Relaxed structures: Ti4Ni2P3

One point defect at a time was put into Ti4Ni2P3: Ti vacancy (site 2 of 3); Ti vacancy (site 3 of 3). The perfect cell has 36 atoms. Its lattice was held, and the atoms relaxed.

Ti4Ni2P3 (Amm2), relaxed in PBEsol:
{"group": "Amm2", "cell": {"a": 3.436, "b": 10.7, "c": 6.275}, "sites": [["Ni", "4e", 0.5, 0.1268, 0.7141], ["P", "2a", 0, 0, 0.6089], ["P", "4e", 0.5, 0.1696, 0.081], ["Ti", "2a", 0, 0, 0.9988], ["Ti", "2b", 0.5, 0, 0.3415], ["Ti", "4d", 0, 0.2049, 0.3797]]}

Ti4Ni2P3 (Amm2), relaxed in r2SCAN+rVV10:
{"group": "Amm2", "cell": {"a": 3.452, "b": 10.749, "c": 6.302}, "sites": [["Ni", "4e", 0.5, 0.1272, 0.7139], ["P", "2a", 0, 0, 0.6102], ["P", "4e", 0.5, 0.1694, 0.0806], ["Ti", "2a", 0, 0, 0.9987], ["Ti", "2b", 0.5, 0, 0.342], ["Ti", "4d", 0, 0.2048, 0.3795]]}

A neutral Ti vacancy (site 2 of 3) in Ti4Ni2P3 (Amm2), 36-atom cell, relaxed in r2SCAN:
{"group": "Amm2", "cell": {"a": 10.774, "b": 6.92, "c": 12.629}, "sites": [["Ni", "4c", 0.1234, 0, 0.8909], ["Ni", "4c", 0.124, 0, 0.3934], ["Ni", "4c", 0.368, 0, 0.6438], ["Ni", "4c", 0.3698, 0, 0.1429], ["P", "4c", 0.164, 0, 0.7072], ["P", "4c", 0.1675, 0, 0.2092], ["P", "4c", 0.3276, 0, 0.9599], ["P", "4c", 0.3281, 0, 0.4598], ["P", "4d", 0, 0.2425, 0.449], ["P", "4e", 0.5, 0.2492, 0.6948], ["Ti", "2a", 0, 0, 0.0763], ["Ti", "2b", 0.5, 0, 0.3292], ["Ti", "2b", 0.5, 0, 0.8298], ["Ti", "4d", 0, 0.2497, 0.7501], ["Ti", "4e", 0.5, 0.2493, 0.0013], ["Ti", "8f", 0.2002, 0.2492, 0.0606], ["Ti", "8f", 0.2938, 0.249, 0.8101]]}

A neutral Ti vacancy (site 2 of 3) in Ti4Ni2P3 (Amm2), 36-atom cell, relaxed in PBEsol:
{"group": "Amm2", "cell": {"a": 10.7, "b": 6.871, "c": 12.549}, "sites": [["Ni", "4c", 0.1228, 0, 0.8913], ["Ni", "4c", 0.1241, 0, 0.3933], ["Ni", "4c", 0.3689, 0, 0.6434], ["Ni", "4c", 0.371, 0, 0.1428], ["P", "4c", 0.1633, 0, 0.7065], ["P", "4c", 0.1677, 0, 0.209], ["P", "4c", 0.3275, 0, 0.9596], ["P", "4c", 0.3282, 0, 0.4593], ["P", "4d", 0, 0.2413, 0.4507], ["P", "4e", 0.5, 0.249, 0.6953], ["Ti", "2a", 0, 0, 0.0767], ["Ti", "2b", 0.5, 0, 0.3292], ["Ti", "2b", 0.5, 0, 0.8299], ["Ti", "4d", 0, 0.2499, 0.2505], ["Ti", "4e", 0.5, 0.2495, 0.0009], ["Ti", "8f", 0.201, 0.2495, 0.0607], ["Ti", "8f", 0.2933, 0.2485, 0.8098]]}

A neutral Ti vacancy (site 2 of 3) in Ti4Ni2P3 (Amm2), 36-atom cell, relaxed in r2SCAN+rVV10:
{"group": "Amm2", "cell": {"a": 10.749, "b": 6.903, "c": 12.604}, "sites": [["Ni", "4c", 0.1233, 0, 0.891], ["Ni", "4c", 0.1241, 0, 0.3934], ["Ni", "4c", 0.3681, 0, 0.6437], ["Ni", "4c", 0.37, 0, 0.1428], ["P", "4c", 0.1637, 0, 0.707], ["P", "4c", 0.1676, 0, 0.2093], ["P", "4c", 0.3275, 0, 0.9599], ["P", "4c", 0.3281, 0, 0.4598], ["P", "4d", 0, 0.2421, 0.4493], ["P", "4e", 0.5, 0.2492, 0.6948], ["Ti", "2a", 0, 0, 0.0763], ["Ti", "2b", 0.5, 0, 0.3291], ["Ti", "2b", 0.5, 0, 0.8298], ["Ti", "4d", 0, 0.2498, 0.7502], ["Ti", "4e", 0.5, 0.2493, 0.0012], ["Ti", "8f", 0.2003, 0.2495, 0.0607], ["Ti", "8f", 0.2936, 0.2488, 0.8101]]}

A neutral Ti vacancy (site 3 of 3) in Ti4Ni2P3 (Amm2), 36-atom cell, relaxed in r2SCAN:
35
Lattice="6.9198 0 0 3.4599 0 -6.3146 0 10.7744 0" pbc="T T T"
Ti 6.92 0.002 -6.3
P 5.178 1.841 -5.818
P 8.662 1.841 -5.818
P 5.185 8.975 -5.789
P 8.655 8.975 -5.789
P 3.46 5.357 -5.609
P 6.92 5.386 -5.604
Ni 5.188 3.98 -4.966
Ni 8.652 3.98 -4.966
Ni 5.188 6.765 -4.964
Ni 8.652 6.765 -4.964
Ti 5.133 0.06 -4.14
Ti 8.706 0.06 -4.14
Ti 6.92 2.224 -3.947
Ti 3.46 8.591 -3.926
Ti 6.92 8.584 -3.905
Ti 6.92 5.34 -3.162
Ti 3.46 5.363 -3.159
P 1.763 3.513 -2.681
P 5.157 3.513 -2.681
P 1.725 7.204 -2.652
P 5.195 7.204 -2.652
P 6.92 0.014 -2.488
P 3.46 10.754 -2.394
Ni 1.724 1.368 -1.8
Ni 5.196 1.368 -1.8
Ni 1.728 9.403 -1.794
Ni 5.192 9.403 -1.794
Ti 1.738 5.38 -0.993
Ti 5.182 5.38 -0.993
Ti 3.46 3.169 -0.77
Ti 6.92 3.18 -0.83
Ti 3.46 7.604 -0.76
Ti 6.92 7.581 -0.758
Ti 6.92 0.056 -0.023

A neutral Ti vacancy (site 3 of 3) in Ti4Ni2P3 (Amm2), 36-atom cell, relaxed in PBEsol:
35
Lattice="6.8712 0 0 3.4356 0 -6.2746 0 10.7004 0" pbc="T T T"
Ti 6.871 0.009 -6.256
P 5.132 1.835 -5.772
P 8.61 1.835 -5.772
P 5.149 8.912 -5.748
P 8.593 8.912 -5.748
P 3.436 5.328 -5.587
P 6.871 5.344 -5.576
Ni 5.142 3.963 -4.932
Ni 8.601 3.963 -4.932
Ni 5.152 6.71 -4.932
Ni 8.591 6.71 -4.932
Ti 5.098 0.059 -4.115
Ti 8.645 0.059 -4.115
Ti 6.871 2.207 -3.923
Ti 3.436 8.53 -3.899
Ti 6.871 8.523 -3.882
Ti 3.436 5.334 -3.139
Ti 6.871 5.301 -3.142
P 1.759 3.483 -2.667
P 5.112 3.483 -2.667
P 1.711 7.157 -2.632
P 5.16 7.157 -2.632
P 6.871 0.01 -2.48
P 3.436 10.682 -2.386
Ni 1.715 1.35 -1.786
Ni 5.156 1.35 -1.786
Ni 1.715 9.346 -1.78
Ni 5.156 9.346 -1.78
Ti 1.727 5.34 -0.993
Ti 5.144 5.34 -0.993
Ti 3.436 3.145 -0.756
Ti 6.871 3.156 -0.835
Ti 6.871 7.532 -0.753
Ti 3.436 7.554 -0.752
Ti 6.871 0.051 -0.02

A neutral Ti vacancy (site 3 of 3) in Ti4Ni2P3 (Amm2), 36-atom cell, relaxed in r2SCAN+rVV10:
35
Lattice="6.903 0 0 3.4515 0 -6.3019 0 10.7487 0" pbc="T T T"
Ti 6.903 0.004 -6.286
P 5.161 1.839 -5.804
P 8.645 1.839 -5.804
P 5.172 8.953 -5.777
P 8.634 8.953 -5.777
P 3.452 5.346 -5.6
P 6.903 5.373 -5.593
Ni 5.173 3.972 -4.956
Ni 8.633 3.972 -4.956
Ni 5.175 6.747 -4.953
Ni 8.631 6.747 -4.953
Ti 5.12 0.06 -4.131
Ti 8.686 0.06 -4.131
Ti 6.903 2.218 -3.94
Ti 3.452 8.57 -3.917
Ti 6.903 8.563 -3.898
Ti 6.903 5.325 -3.155
Ti 3.452 5.352 -3.153
P 1.763 3.501 -2.678
P 5.14 3.501 -2.678
P 1.72 7.188 -2.647
P 5.183 7.188 -2.647
P 6.903 0.013 -2.482
P 3.452 10.732 -2.389
Ni 1.72 1.364 -1.795
Ni 5.183 1.364 -1.795
Ni 1.724 9.382 -1.789
Ni 5.179 9.382 -1.789
Ti 1.734 5.366 -0.993
Ti 5.169 5.366 -0.993
Ti 3.452 3.16 -0.767
Ti 6.903 3.172 -0.832
Ti 3.452 7.587 -0.758
Ti 6.903 7.564 -0.757
Ti 6.903 0.055 -0.021
